Relaxed structures from a DFT study of the reaction O-H* + SiMe3(OMe) → O-SiMe2(OMe)* + CH4 (first ligand exchange) on α-cristobalite SiO2(101) with 4.9 single silanols per nm²

They can include metastable forms and reference structures, such as a clean host or a free molecule. Learned potentials proposed many of the starting structures, and made any amorphous part.

A slab (C4H28O65Si33), relaxed in r2SCAN+rVV10 with the first 40 atoms held:
130
Lattice="12.8567 0 0 -2.0524 12.6918 0 0 0 27.5" pbc="T T F"
H 7.08 2.814 6
H 3.353 5.987 6
H -0.375 9.16 6
H 8.755 12.333 6
H 1.73 0.184 6.474
H 10.859 3.357 6.474
H 7.132 6.53 6.474
H 3.405 9.703 6.474
O 5.86 1.102 7.332
O 2.133 4.275 7.332
O 11.262 7.448 7.332
O 7.535 10.621 7.332
Si 6.589 2.542 7.355
Si 2.862 5.715 7.355
Si -0.866 8.888 7.355
Si 8.264 12.061 7.355
Si 2.254 0.295 7.843
O 9.267 0.518 7.773
Si 11.383 3.467 7.843
O 5.539 3.691 7.773
Si 7.656 6.64 7.843
O 1.812 6.864 7.773
Si 3.929 9.813 7.843
O 10.941 10.037 7.773
O 0 2.816 7.898
O 9.129 5.989 7.898
O 5.402 9.162 7.898
O 1.675 12.335 7.898
Si 5.232 0.017 8.345
O 2.383 1.84 8.29
Si 1.505 3.19 8.345
O 11.512 5.013 8.29
Si 10.634 6.363 8.345
O 7.785 8.186 8.29
Si 6.907 9.536 8.345
O 4.058 11.358 8.29
O 7.806 2.577 8.414
O 4.078 5.75 8.414
O 0.351 8.923 8.414
O 9.481 12.096 8.414
Si 9.107 1.721 8.851
O 10.408 2.677 8.863
Si 5.377 4.892 8.856
O 6.681 5.846 8.864
Si 1.651 8.068 8.855
O 2.955 9.019 8.864
Si 10.775 11.238 8.85
O -0.774 12.187 8.865
O 5.265 0.624 9.838
O 1.535 3.827 9.825
O 10.666 7.001 9.825
O 6.927 10.166 9.827
O 10.524 10.67 10.341
O 8.928 1.158 10.353
O 5.179 4.331 10.36
O 1.455 7.526 10.366
O 0.112 2.114 11.219
O 9.181 5.33 11.205
Si 4.609 0.373 11.288
Si 0.871 3.545 11.263
Si 9.981 6.737 11.254
O 5.467 8.504 11.251
Si 6.258 9.921 11.27
O 1.746 11.662 11.272
O 3.596 1.596 11.597
O -0.173 4.73 11.602
O 8.966 7.943 11.593
O 5.249 11.132 11.607
Si 9.399 1.372 11.889
Si 5.642 4.526 11.902
Si 1.902 7.708 11.912
Si 11.035 10.839 11.866
O -0.353 10.196 12.006
O 10.871 0.765 12.14
O 7.121 3.928 12.138
O 3.38 7.111 12.157
O 9.511 2.939 12.273
O 5.744 6.09 12.302
O -1.685 12.394 12.286
O 5.76 0.385 12.422
Si 12.426 1.102 12.372
O 2.026 3.569 12.395
Si 8.666 4.309 12.362
O 11.132 6.721 12.393
Si 4.928 7.479 12.391
O 1.986 9.252 12.383
O 7.421 9.925 12.394
Si 1.155 10.645 12.391
Si -0.402 5.858 12.741
Si 8.735 9.055 12.75
O 8.342 0.6 12.827
Si 3.349 2.702 12.752
O 4.603 3.722 12.847
O 0.86 6.865 12.822
O 10.007 10.05 12.838
Si 5.057 12.248 12.774
O -0.19 1.816 13.822
O 8.891 5.031 13.812
O 1.263 11.417 13.806
O 5.13 8.184 13.852
H 3.303 1.03 14.233
H 0.719 1.773 14.154
O 3.009 1.948 14.155
H 9.787 4.964 14.168
O -0.72 5.131 14.167
H 8.683 7.393 14.243
H 6.04 8.203 14.181
O 8.398 8.311 14.159
H 4.812 10.572 14.215
O 4.936 11.527 14.218
H -0.432 4.214 14.255
H -0.52 8.67 14.252
H 1.331 10.875 14.633
H 2.364 7.183 15.029
C -0.747 8.606 15.317
H 11.518 7.699 15.471
H -1.379 9.46 15.575
H 1.309 6.176 16.013
C 1.889 7.102 16.009
O 1.601 9.97 15.983
H 3.612 9.449 16.136
H 3.244 11.186 16.148
Si 0.781 8.555 16.367
C 2.913 10.209 16.497
H 2.679 7.003 16.757
H 2.908 10.202 17.59
C 0.345 8.587 18.179
H -0.292 9.44 18.422
H -0.196 7.679 18.455
H 1.233 8.638 18.813

A slab (C4H28O65Si33), relaxed in r2SCAN+rVV10 with the first 40 atoms held:
130
Lattice="12.8567 0 0 -2.0524 12.6918 0 0 0 27.5" pbc="T T F"
H 7.08 2.814 6
H 3.353 5.987 6
H -0.375 9.16 6
H 8.755 12.333 6
H 1.73 0.184 6.474
H 10.859 3.357 6.474
H 7.132 6.53 6.474
H 3.405 9.703 6.474
O 5.86 1.102 7.332
O 2.133 4.275 7.332
O 11.262 7.448 7.332
O 7.535 10.621 7.332
Si 6.589 2.542 7.355
Si 2.862 5.715 7.355
Si -0.866 8.888 7.355
Si 8.264 12.061 7.355
Si 2.254 0.295 7.843
O 9.267 0.518 7.773
Si 11.383 3.467 7.843
O 5.539 3.691 7.773
Si 7.656 6.64 7.843
O 1.812 6.864 7.773
Si 3.929 9.813 7.843
O 10.941 10.037 7.773
O 0 2.816 7.898
O 9.129 5.989 7.898
O 5.402 9.162 7.898
O 1.675 12.335 7.898
Si 5.232 0.017 8.345
O 2.383 1.84 8.29
Si 1.505 3.19 8.345
O 11.512 5.013 8.29
Si 10.634 6.363 8.345
O 7.785 8.186 8.29
Si 6.907 9.536 8.345
O 4.058 11.358 8.29
O 7.806 2.577 8.414
O 4.078 5.75 8.414
O 0.351 8.923 8.414
O 9.481 12.096 8.414
Si 9.103 1.72 8.848
O 10.409 2.671 8.865
Si 5.381 4.894 8.851
O 6.681 5.851 8.862
Si 1.65 8.064 8.853
O 2.952 9.02 8.863
Si 10.778 11.237 8.852
O -0.775 12.192 8.865
O 5.227 0.643 9.836
O 1.528 3.802 9.837
O 10.67 7.012 9.82
O 6.947 10.184 9.819
O 8.874 1.149 10.34
O 1.46 7.48 10.348
O 10.574 10.655 10.345
O 5.212 4.333 10.355
O 9.265 5.307 11.224
O 5.457 8.524 11.196
Si 6.259 9.93 11.248
Si 4.58 0.431 11.301
O 0.078 2.179 11.326
Si 0.884 3.582 11.297
Si 10.011 6.743 11.261
O 1.713 11.722 11.305
O -0.125 4.807 11.605
O 8.962 7.925 11.6
O 5.249 11.14 11.582
O 3.603 1.664 11.659
Si 9.388 1.33 11.862
Si 5.705 4.565 11.881
Si 1.942 7.704 11.879
Si 11.048 10.85 11.882
O 10.851 0.674 12.029
O 7.174 3.948 12.127
O 3.415 7.092 12.12
O -0.343 10.218 12.111
O 5.823 6.136 12.246
O 2.058 9.275 12.228
O 9.532 2.888 12.268
Si 4.956 7.492 12.347
O -1.689 12.409 12.277
O 5.761 0.41 12.408
Si 12.375 1.093 12.388
O 2.045 3.612 12.419
Si 8.728 4.284 12.369
O 11.167 6.785 12.393
O 7.408 9.916 12.389
Si 1.192 10.63 12.388
Si 8.732 9.054 12.738
O 8.35 0.556 12.834
Si 3.399 2.802 12.805
O 4.655 3.814 12.841
Si -0.366 5.925 12.751
O 0.898 6.93 12.844
O 9.993 10.06 12.826
Si 5.031 12.241 12.751
O 8.966 4.983 13.825
O 5.169 8.212 13.8
O 12.534 1.745 13.865
O 1.316 11.223 13.893
H 9.877 4.95 14.153
O -0.72 5.198 14.166
H 6.065 8.158 14.158
O 8.401 8.332 14.164
H 4.921 10.537 14.193
H 2.189 11.483 14.208
O 4.775 11.491 14.171
O 3.285 2.181 14.29
H -0.309 4.343 14.339
H 8.721 7.429 14.277
H 8.104 12.141 14.309
H 2.474 1.723 14.528
H 12.28 1.105 14.573
H -1.115 9.905 15.064
C 8.458 11.888 15.307
H 8.434 10.8 15.417
H -0.036 12.603 15.403
O 9.787 12.391 15.46
H 10.32 9.332 15.941
C 11.227 9.935 16.026
H 7.791 12.338 16.046
C 1.568 0.065 16.388
H 1.332 1.123 16.529
Si 10.863 11.687 16.535
H -0.982 9.456 16.765
H 0.274 12.486 17.127
C 10.112 11.733 18.24
H 9.198 11.136 18.291
H 11.915 0.062 18.538
H 10.805 11.328 18.981

A slab (C4H28O65Si33), relaxed in r2SCAN+rVV10 with the first 40 atoms held:
130
Lattice="12.8567 0 0 -2.0524 12.6918 0 0 0 27.5" pbc="T T F"
H 7.08 2.814 6
H 3.353 5.987 6
H -0.375 9.16 6
H 8.755 12.333 6
H 1.73 0.184 6.474
H 10.859 3.357 6.474
H 7.132 6.53 6.474
H 3.405 9.703 6.474
O 5.86 1.102 7.332
O 2.133 4.275 7.332
O 11.262 7.448 7.332
O 7.535 10.621 7.332
Si 6.589 2.542 7.355
Si 2.862 5.715 7.355
Si -0.866 8.888 7.355
Si 8.264 12.061 7.355
Si 2.254 0.295 7.843
O 9.267 0.518 7.773
Si 11.383 3.467 7.843
O 5.539 3.691 7.773
Si 7.656 6.64 7.843
O 1.812 6.864 7.773
Si 3.929 9.813 7.843
O 10.941 10.037 7.773
O 0 2.816 7.898
O 9.129 5.989 7.898
O 5.402 9.162 7.898
O 1.675 12.335 7.898
Si 5.232 0.017 8.345
O 2.383 1.84 8.29
Si 1.505 3.19 8.345
O 11.512 5.013 8.29
Si 10.634 6.363 8.345
O 7.785 8.186 8.29
Si 6.907 9.536 8.345
O 4.058 11.358 8.29
O 7.806 2.577 8.414
O 4.078 5.75 8.414
O 0.351 8.923 8.414
O 9.481 12.096 8.414
Si 9.108 1.72 8.853
O 10.407 2.678 8.864
Si 5.378 4.894 8.854
O 6.681 5.848 8.863
Si 1.65 8.064 8.853
O 2.952 9.021 8.863
Si 10.778 11.237 8.852
O -0.774 12.191 8.865
O 5.229 0.643 9.837
O 1.521 3.839 9.817
O 10.655 7.002 9.824
O 6.94 10.182 9.819
O 1.459 7.484 10.349
O 10.564 10.66 10.345
O 8.933 1.153 10.357
O 5.194 4.335 10.36
O 0.077 2.164 11.234
O 9.19 5.343 11.24
O 5.449 8.526 11.209
Si 6.247 9.936 11.247
Si 4.574 0.429 11.297
Si 0.845 3.592 11.254
Si 9.976 6.761 11.261
O 1.719 11.715 11.306
O -0.186 4.793 11.58
O 8.955 7.968 11.587
O 5.231 11.148 11.564
O 3.591 1.659 11.651
Si 9.394 1.364 11.897
Si 5.655 4.562 11.896
Si 1.918 7.705 11.887
Si 11.042 10.86 11.88
O 3.394 7.105 12.146
O -0.352 10.224 12.102
O 10.869 0.774 12.17
O 7.121 3.948 12.166
O 9.487 2.929 12.283
O 5.78 6.13 12.268
O 2.029 9.27 12.254
O -1.684 12.424 12.256
O 5.749 0.419 12.415
Si 12.426 1.128 12.383
O 2.003 3.635 12.376
Si 8.671 4.315 12.389
O 11.13 6.78 12.395
Si 4.937 7.503 12.364
O 7.394 9.945 12.387
Si 1.178 10.638 12.398
Si -0.403 5.911 12.735
Si 8.718 9.084 12.738
Si 5.025 12.244 12.739
O 8.338 0.565 12.827
Si 3.326 2.795 12.784
O 0.868 6.906 12.827
O 9.983 10.086 12.833
O 4.595 3.802 12.85
O -0.163 1.812 13.839
O 8.914 5.013 13.846
O 5.165 8.224 13.813
O 1.286 11.246 13.893
H 0.759 1.8 14.139
O -0.748 5.175 14.148
H 6.074 8.197 14.146
O 8.367 8.347 14.149
O 2.939 2.163 14.215
H 9.829 4.984 14.162
H 4.909 10.538 14.18
O 4.776 11.494 14.159
H 2.115 11.623 14.211
H -0.375 4.297 14.29
H 8.707 7.453 14.276
H 3.549 1.596 14.746
H 7.047 1.719 14.696
H 5.892 3.036 14.918
C 6.55 2.34 15.442
O 4.327 0.642 15.888
H 7.325 2.933 15.935
H 0.561 12.212 15.971
C 3.257 0.069 16.654
Si 5.624 1.349 16.705
H 4.992 12.034 16.684
H 2.681 0.852 17.153
H 1.595 12.068 17.405
C 6.665 0.007 17.461
H 4.272 3.228 17.598
H 7.521 0.44 17.984
C 4.931 2.47 18.027
H 4.057 12.101 18.187
H 5.745 2.992 18.537
H 4.369 1.924 18.787

A slab (C4H28O65Si33), relaxed in r2SCAN+rVV10 with the first 40 atoms held:
130
Lattice="12.8567 0 0 -2.0524 12.6918 0 0 0 27.5" pbc="T T F"
H 7.08 2.814 6
H 3.353 5.987 6
H -0.375 9.16 6
H 8.755 12.333 6
H 1.73 0.184 6.474
H 10.859 3.357 6.474
H 7.132 6.53 6.474
H 3.405 9.703 6.474
O 5.86 1.102 7.332
O 2.133 4.275 7.332
O 11.262 7.448 7.332
O 7.535 10.621 7.332
Si 6.589 2.542 7.355
Si 2.862 5.715 7.355
Si -0.866 8.888 7.355
Si 8.264 12.061 7.355
Si 2.254 0.294 7.843
O 9.266 0.518 7.774
Si 11.383 3.467 7.843
O 5.539 3.691 7.774
Si 7.656 6.64 7.843
O 1.812 6.864 7.774
Si 3.929 9.813 7.843
O 10.942 10.037 7.774
O 0 2.816 7.898
O 9.129 5.989 7.898
O 5.402 9.162 7.898
O 1.675 12.335 7.898
Si 5.232 0.017 8.345
O 2.383 1.84 8.29
Si 1.505 3.19 8.345
O 11.512 5.013 8.29
Si 10.634 6.363 8.345
O 7.785 8.186 8.29
Si 6.907 9.536 8.345
O 4.058 11.358 8.29
O 7.806 2.577 8.414
O 4.078 5.75 8.414
O 0.351 8.923 8.414
O 9.48 12.096 8.414
Si 10.777 11.238 8.848
Si 9.108 1.721 8.85
O 10.409 2.678 8.862
Si 5.377 4.891 8.853
O 6.679 5.847 8.863
Si 1.649 8.065 8.853
O 2.952 9.019 8.865
O -0.774 12.189 8.865
O 5.257 0.624 9.839
O 1.54 3.837 9.822
O 10.677 7.011 9.819
O 6.902 10.163 9.836
O 5.187 4.306 10.347
O 1.445 7.49 10.348
O 10.542 10.663 10.337
O 8.941 1.158 10.353
O 0.14 2.131 11.229
O 9.19 5.349 11.196
Si 9.991 6.755 11.249
Si 4.616 0.401 11.3
Si 0.886 3.567 11.265
O 5.447 8.544 11.302
Si 6.259 9.947 11.301
O 1.756 11.69 11.327
O 3.607 1.626 11.61
O -0.161 4.749 11.609
O 8.979 7.963 11.584
O 5.279 11.176 11.666
Si 9.438 1.39 11.878
Si 5.673 4.527 11.877
Si 1.922 7.68 11.884
Si 11.064 10.841 11.856
O -0.332 10.179 12.013
O 10.906 0.769 12.123
O 7.147 3.915 12.115
O 3.388 7.047 12.108
O 9.558 2.96 12.243
O 5.789 6.097 12.229
Si 8.689 4.315 12.344
O 2.042 9.237 12.292
O -1.645 12.398 12.26
O 5.773 0.428 12.426
Si 12.46 1.102 12.368
O 2.044 3.607 12.395
O 11.139 6.742 12.39
Si 4.924 7.453 12.385
O 7.439 9.927 12.407
Si 1.186 10.608 12.387
Si -0.393 5.884 12.741
O 8.385 0.644 12.837
Si 3.368 2.746 12.754
O 4.632 3.751 12.844
O 0.869 6.888 12.828
Si 8.761 9.066 12.751
O 10.028 10.071 12.834
Si 5.081 12.318 12.809
O -0.16 1.787 13.83
O 8.898 5.032 13.798
O 5.047 8.049 13.89
O 1.315 11.27 13.862
H 0.749 1.749 14.16
O 3.018 2.022 14.172
H 9.792 4.974 14.16
O -0.726 5.173 14.173
H 8.66 7.366 14.198
H 5.922 8.296 14.209
O 8.503 8.318 14.172
H 3.427 1.167 14.342
H -0.376 4.285 14.309
O 4.991 11.707 14.299
H -1.184 9.066 14.458
H 4.215 11.198 14.549
H 1.043 10.64 14.57
H 2.551 6.721 15.081
H 3.594 9.448 15.258
H -0.759 7.64 15.423
C -0.742 8.734 15.396
O 0.597 9.228 15.468
H 1.147 6.189 16.01
C 2.06 6.787 16.054
H -1.339 9.123 16.225
C 3.213 9.623 16.268
H 2.979 10.681 16.404
Si 1.715 8.555 16.518
H 2.722 6.327 16.793
H 4.018 9.366 16.96
C 1.041 8.657 18.252
H 0.144 8.045 18.372
H 0.785 9.684 18.523
H 1.778 8.296 18.973

A slab (H16O64Si32), relaxed in r2SCAN+rVV10 with the first 40 atoms held:
112
Lattice="12.8567 0 0 -2.0524 12.6918 0 0 0 27.5" pbc="T T F"
H 7.08 2.814 6
H 3.353 5.987 6
H -0.375 9.16 6
H 8.755 12.333 6
H 1.73 0.184 6.474
H 10.859 3.357 6.474
H 7.132 6.53 6.474
H 3.405 9.703 6.474
O 5.86 1.102 7.332
O 2.133 4.275 7.332
O 11.262 7.448 7.332
O 7.535 10.621 7.332
Si 6.589 2.542 7.355
Si 2.862 5.715 7.355
Si -0.866 8.888 7.355
Si 8.264 12.061 7.355
Si 2.254 0.294 7.843
O 9.266 0.518 7.774
Si 11.383 3.467 7.843
O 5.539 3.691 7.774
Si 7.656 6.64 7.843
O 1.812 6.864 7.774
Si 3.929 9.813 7.843
O 10.942 10.037 7.774
O 0 2.816 7.898
O 9.129 5.989 7.898
O 5.402 9.162 7.898
O 1.675 12.335 7.898
Si 5.232 0.017 8.345
O 2.383 1.84 8.29
Si 1.505 3.19 8.345
O 11.512 5.013 8.29
Si 10.634 6.363 8.345
O 7.785 8.186 8.29
Si 6.907 9.536 8.345
O 4.058 11.358 8.29
O 7.806 2.577 8.414
O 4.078 5.75 8.414
O 0.351 8.923 8.414
O 9.48 12.096 8.414
Si 10.777 11.239 8.846
Si 9.108 1.72 8.85
O 10.408 2.676 8.863
Si 5.377 4.893 8.857
O 6.68 5.847 8.864
Si 1.647 8.065 8.853
O 2.953 9.017 8.866
O -0.773 12.189 8.865
O 5.272 0.62 9.843
O 1.547 3.84 9.819
O 10.643 7.006 9.825
O 6.94 10.158 9.832
O 8.939 1.138 10.348
O 10.549 10.664 10.334
O 5.18 4.333 10.361
O 1.417 7.51 10.352
O 0.137 2.13 11.207
Si 4.639 0.365 11.302
Si 0.892 3.561 11.26
O 9.216 5.346 11.264
Si 10.001 6.761 11.283
O 5.484 8.506 11.275
Si 6.296 9.908 11.285
O 1.79 11.646 11.292
O 3.623 1.573 11.637
O -0.148 4.74 11.614
O 8.992 7.965 11.649
O 5.28 11.125 11.613
Si 11.084 10.85 11.846
Si 9.449 1.363 11.869
Si 5.675 4.517 11.895
Si 1.931 7.654 11.879
O 3.409 7.031 12.016
O -0.313 10.175 11.988
O 10.92 0.744 12.107
O 7.148 3.895 12.092
O 9.548 2.926 12.239
O -1.604 12.41 12.235
Si 12.472 1.098 12.349
O 5.777 6.074 12.316
O 2.047 9.205 12.344
O 5.797 0.361 12.434
O 2.057 3.573 12.382
Si 8.686 4.288 12.377
O 11.189 6.76 12.38
Si 4.93 7.445 12.374
O 7.452 9.92 12.412
Si 1.203 10.583 12.359
O 8.409 0.58 12.832
Si 3.374 2.715 12.759
O 4.642 3.711 12.847
Si -0.375 5.87 12.755
O 0.914 6.846 12.842
Si 8.797 9.097 12.8
O 10.052 10.113 12.839
Si 5.109 12.248 12.765
O -0.16 1.784 13.812
O 1.326 11.327 13.808
O 8.826 4.922 13.862
O 5.114 8.054 13.867
H 4.923 8.986 14.019
H 0.749 1.766 14.143
O 3.01 2.003 14.181
H 9.718 5.084 14.194
O -0.725 5.158 14.174
O 4.965 11.485 14.2
H 3.415 1.145 14.349
H -0.426 4.25 14.299
O 8.685 8.464 14.28
H 8.017 7.79 14.431
H 1.269 10.782 14.595
H 5.624 11.696 14.864

A slab (C3H24O65Si33), relaxed in r2SCAN+rVV10 with the first 40 atoms held:
125
Lattice="12.8567 0 0 -2.0524 12.6918 0 0 0 27.5" pbc="T T F"
H 7.08 2.814 6
H 3.353 5.987 6
H -0.375 9.16 6
H 8.755 12.333 6
H 1.73 0.184 6.474
H 10.859 3.357 6.474
H 7.132 6.53 6.474
H 3.405 9.703 6.474
O 5.86 1.102 7.332
O 2.133 4.275 7.332
O 11.262 7.448 7.332
O 7.535 10.621 7.332
Si 6.589 2.542 7.355
Si 2.862 5.715 7.355
Si -0.866 8.888 7.355
Si 8.264 12.061 7.355
Si 2.254 0.295 7.843
O 9.267 0.518 7.773
Si 11.383 3.467 7.843
O 5.539 3.691 7.773
Si 7.656 6.64 7.843
O 1.812 6.864 7.773
Si 3.929 9.813 7.843
O 10.941 10.037 7.773
O 0 2.816 7.898
O 9.129 5.989 7.898
O 5.402 9.162 7.898
O 1.675 12.335 7.898
Si 5.232 0.017 8.345
O 2.383 1.84 8.29
Si 1.505 3.19 8.345
O 11.512 5.013 8.29
Si 10.634 6.363 8.345
O 7.785 8.186 8.29
Si 6.907 9.536 8.345
O 4.058 11.358 8.29
O 7.806 2.577 8.414
O 4.078 5.75 8.414
O 0.351 8.923 8.414
O 9.481 12.096 8.414
Si 10.776 11.238 8.85
Si 9.109 1.72 8.853
O 10.408 2.678 8.863
Si 5.377 4.892 8.858
O 6.681 5.846 8.864
Si 1.649 8.064 8.852
O 2.953 9.019 8.865
O -0.774 12.189 8.865
O 5.231 0.638 9.842
O 1.519 3.854 9.807
O 10.667 7.008 9.821
O 6.946 10.171 9.823
O 1.451 7.484 10.348
O 10.541 10.666 10.341
O 8.947 1.152 10.357
O 5.188 4.334 10.365
O 0.141 2.135 11.232
O 9.211 5.332 11.218
O 5.481 8.5 11.225
Si 4.604 0.394 11.313
Si 0.873 3.582 11.252
Si 9.993 6.749 11.257
Si 6.271 9.916 11.259
O 1.75 11.675 11.281
O -0.183 4.754 11.602
O 8.969 7.949 11.593
O 5.257 11.127 11.582
O 3.6 1.6 11.7
Si 9.424 1.364 11.893
Si 5.666 4.534 11.903
Si 1.924 7.678 11.884
Si 11.049 10.842 11.866
O -0.342 10.19 12.029
O 7.144 3.931 12.134
O 3.404 7.081 12.115
O 10.903 0.775 12.155
O 9.521 2.931 12.277
O 2.057 3.654 12.34
O 5.78 6.099 12.297
O 2.031 9.237 12.285
O -1.66 12.398 12.273
O 5.785 0.383 12.42
Si 12.461 1.115 12.381
Si 8.689 4.308 12.368
O 11.148 6.763 12.39
Si 4.942 7.476 12.367
O 7.424 9.927 12.393
Si 1.182 10.609 12.361
Si -0.395 5.886 12.743
Si 8.743 9.062 12.749
O 8.371 0.573 12.826
Si 3.338 2.771 12.795
O 0.884 6.873 12.829
O 10.014 10.06 12.838
Si 5.074 12.233 12.756
O 4.635 3.741 12.865
O -0.129 1.805 13.834
O 8.914 5.019 13.822
O 5.126 8.203 13.821
O 1.343 11.264 13.812
H 0.806 1.881 14.095
O 2.857 2.192 14.222
H 9.818 4.971 14.165
O -0.746 5.174 14.166
H 6.024 8.189 14.18
O 8.414 8.324 14.163
H 4.876 10.518 14.158
O 4.931 11.481 14.187
H -0.376 4.299 14.326
H 8.704 7.409 14.256
H 3.297 1.484 14.749
H -1.173 12.285 15.256
H -1.146 10.534 15.437
Si 1.134 11.453 15.421
H 5.841 0.057 15.804
O 3.762 0.274 15.786
C -0.677 11.462 15.775
H 1.755 9.166 16.049
H 3.164 10.224 16.082
H 5.195 1.638 16.302
C 2.102 10.164 16.327
C 5.046 0.56 16.354
H -0.878 11.571 16.843
H 5.069 0.252 17.401
H 1.997 10.264 17.409

A slab (C3H24O65Si33), relaxed in r2SCAN+rVV10 with the first 40 atoms held:
125
Lattice="12.8567 0 0 -2.0524 12.6918 0 0 0 27.5" pbc="T T F"
H 7.08 2.814 6
H 3.353 5.987 6
H -0.375 9.16 6
H 8.755 12.333 6
H 1.73 0.184 6.474
H 10.859 3.357 6.474
H 7.132 6.53 6.474
H 3.405 9.703 6.474
O 5.86 1.102 7.332
O 2.133 4.275 7.332
O 11.262 7.448 7.332
O 7.535 10.621 7.332
Si 6.589 2.542 7.355
Si 2.862 5.715 7.355
Si -0.866 8.888 7.355
Si 8.264 12.061 7.355
Si 2.254 0.295 7.843
O 9.267 0.518 7.773
Si 11.383 3.467 7.843
O 5.539 3.691 7.773
Si 7.656 6.64 7.843
O 1.812 6.864 7.773
Si 3.929 9.813 7.843
O 10.941 10.037 7.773
O 0 2.816 7.898
O 9.129 5.989 7.898
O 5.402 9.162 7.898
O 1.675 12.335 7.898
Si 5.232 0.017 8.345
O 2.383 1.84 8.29
Si 1.505 3.19 8.345
O 11.512 5.013 8.29
Si 10.634 6.363 8.345
O 7.785 8.186 8.29
Si 6.907 9.536 8.345
O 4.058 11.358 8.29
O 7.806 2.577 8.414
O 4.078 5.75 8.414
O 0.351 8.923 8.414
O 9.481 12.096 8.414
Si 10.774 11.237 8.849
Si 9.106 1.72 8.853
O 10.409 2.675 8.864
Si 5.378 4.895 8.853
O 6.682 5.847 8.863
Si 1.649 8.065 8.851
O 2.953 9.019 8.865
O -0.774 12.187 8.867
O 5.248 0.627 9.845
O 1.532 3.819 9.826
O 10.674 7.004 9.822
O 6.96 10.168 9.822
O 1.45 7.488 10.348
O 10.521 10.666 10.338
O 8.914 1.165 10.357
O 5.185 4.351 10.362
O 5.503 8.511 11.25
Si 4.624 0.381 11.317
O 0.131 2.132 11.282
Si 0.906 3.557 11.284
O 9.264 5.312 11.251
Si 10.034 6.737 11.271
Si 6.301 9.923 11.265
O 1.768 11.663 11.284
O -0.129 4.748 11.631
O 8.998 7.923 11.62
O 5.295 11.135 11.585
O 3.626 1.596 11.683
Si 9.424 1.331 11.886
Si 5.703 4.532 11.887
Si 1.964 7.661 11.871
O -0.322 10.153 11.944
Si 11.066 10.813 11.851
O 10.902 0.707 12.064
O 7.179 3.906 12.059
O 3.446 7.054 12.055
O 9.545 2.888 12.319
O 5.826 6.091 12.319
O 2.06 9.22 12.297
Si 1.184 10.582 12.333
O -1.649 12.363 12.291
O 5.791 0.348 12.436
Si 12.445 1.062 12.376
O 2.082 3.586 12.385
Si 8.718 4.271 12.371
O 11.206 6.757 12.384
Si 4.976 7.462 12.371
O 7.465 9.916 12.388
O 8.396 0.537 12.841
Si 3.409 2.753 12.805
Si -0.342 5.884 12.768
O 0.952 6.851 12.842
Si 8.775 9.049 12.765
O 10.07 10.014 12.847
Si 5.085 12.212 12.784
O 4.684 3.743 12.853
O 1.246 11.237 13.804
O -0.13 1.639 13.876
O 8.989 4.903 13.852
O 5.217 8.108 13.851
H 8.681 5.801 14.026
H 4.979 9.036 13.983
H -0.382 2.548 14.072
O -0.591 5.169 14.209
O 8.527 8.302 14.192
O 4.984 11.408 14.181
O 3.207 2.139 14.289
H 2.332 1.776 14.461
H 11.337 5.128 14.467
H 7.607 8.311 14.481
H 4.134 11.272 14.651
H 0.863 8.354 15.016
H -0.639 9.245 15.266
Si 1.283 10.765 15.369
C 0.4 9.155 15.597
O 2.913 10.58 15.647
H -0.426 12.336 16.172
H 3.249 0.348 16.269
C 0.618 12.127 16.423
H 0.381 8.843 16.644
C 3.439 10.094 16.879
H 4.518 10.243 16.865
H 3.227 9.028 16.995
H 0.653 11.873 17.484
H 3.023 10.641 17.731
